Relaxed crystal structures

SiNCl (Pca21), relaxed in optB86b-vdW:
{"group": "Pca2_1", "cell": {"a": 5.488, "b": 7.905, "c": 4.88}, "sites": [["Si", "4a", 0.0951, 0.0854, 0], ["N", "4a", 0.1261, 0.0409, 0.3461], ["Cl", "4a", 0.0054, 0.3332, 0.9357]]}

Sr3CaN2Cl2 (Cm), relaxed in optB86b-vdW:
{"group": "Cm", "cell": {"a": 13.999, "b": 3.804, "c": 6.593, "beta": 98.98}, "sites": [["Sr", "2a", 0, 0, 0], ["Sr", "2a", 0.1969, 0, 0.733], ["Sr", "2a", 0.5034, 0, 0.4993], ["Ca", "2a", 0.6863, 0, 0.2247], ["N", "2a", 0.1012, 0, 0.3595], ["N", "2a", 0.5989, 0, 0.8721], ["Cl", "2a", 0.3413, 0, 0.1237], ["Cl", "2a", 0.8463, 0, 0.6048]]}

LiGe2N3 (Cmc21), relaxed in optB86b-vdW:
{"group": "Cmc2_1", "cell": {"a": 9.569, "b": 5.533, "c": 5.074}, "sites": [["Li", "4a", 0, 0.1589, 0], ["Ge", "8b", 0.163, 0.3327, 0.4942], ["N", "4a", 0, 0.1981, 0.5996], ["N", "8b", 0.1854, 0.3499, 0.1243]]}

AlSiCN (P3m1), relaxed in optB86b-vdW:
{"group": "P3m1", "cell": {"a": 3.103, "c": 5.047}, "sites": [["Al", "1a", 0, 0, 0], ["Si", "1b", "1/3", "2/3", 0.4904], ["C", "1a", 0, 0, 0.6019], ["N", "1b", "1/3", "2/3", 0.1299]]}

AlSiCN (Pmn21), relaxed in optB86b-vdW:
{"group": "Pmn2_1", "cell": {"a": 3.1, "b": 5.371, "c": 5.059}, "sites": [["Al", "2a", 0, 0.0837, 0], ["N", "2a", 0, 0.0936, 0.3828], ["Si", "2a", 0, 0.4178, 0.4874], ["C", "2a", 0, 0.4285, 0.8583]]}
